Relaxed structures: Fm-3m TaN(100) on P4/nmm TaMoN(001)

1 cell of TaN(100) on 1 of TaMoN(001), with [01-1] along [100]; the film is strained by −1.0% and −1.0% in the plane and +0.8% along its normal. The learned potential PET-MAD placed the film on the substrate, for up to three pairs of terminations. DFT then relaxed up to 6 Å on each side of the interface, with the rest of the substrate held and the rest of the film rigid, and the same atoms of each slab alone.

The interface (4 Mo, 10 N and 10 Ta atoms), relaxed in r2SCAN+rVV10:
24
Lattice="3.0719 0 0 0 3.0719 0 0 0 40.32" pbc="T T F"
N 3.069 1.529 6.594
Ta 1.534 3.066 6.957
Mo 3.067 1.532 8.789
Mo 1.53 3.068 10.274
Ta 0 1.536 12.11
N 1.536 0 12.448
N 0 1.536 14.365
Ta 1.536 0 14.703
Mo 0.003 1.541 16.539
Mo 1.543 0.008 18.057
Ta 0.011 1.549 19.895
N 1.55 0.015 20.236
N 0.026 1.562 22.155
Ta 1.56 0.025 22.48
Ta 3.014 1.497 24.439
N 1.483 3.037 24.754
N 3.069 1.55 26.674
Ta 1.541 0.018 27.013
Ta 2.815 1.307 28.979
N 1.274 2.841 29.218
N 2.855 1.321 31.213
Ta 1.319 2.854 31.474
Ta 2.829 1.299 33.405
N 1.294 2.838 33.776

The slab of P4/nmm TaMoN(001) alone (4 Mo, 4 N and 4 Ta atoms), relaxed in r2SCAN+rVV10:
12
Lattice="3.0719 0 0 0 3.0719 0 0 0 26.88" pbc="T T F"
N 3.069 1.529 6.624
Ta 1.534 3.066 6.987
Mo 3.067 1.532 8.818
Mo 1.53 3.068 10.304
Ta 0 1.536 12.139
N 1.536 0 12.478
N 0 1.536 14.394
Ta 1.536 0 14.732
Mo 0.001 1.536 16.565
Mo 1.536 0 18.078
Ta 0.001 1.537 19.885
N 1.536 0 20.273

The strained slab of Fm-3m TaN(100) alone (6 N and 6 Ta atoms), relaxed in r2SCAN+rVV10:
12
Lattice="3.0719 0 0 0 3.0719 0 0 0 25.6" pbc="T T F"
N 0.249 1.666 6.956
Ta 1.789 0.131 7.356
Ta 0.212 1.658 9.283
N 1.748 0.122 9.522
N 0.261 1.701 11.492
Ta 1.813 0.174 11.861
Ta 3.037 1.518 13.81
N 1.496 3.052 14.049
N 0.005 1.531 16.044
Ta 1.541 3.065 16.305
Ta 3.051 1.51 18.236
N 1.516 3.049 18.607
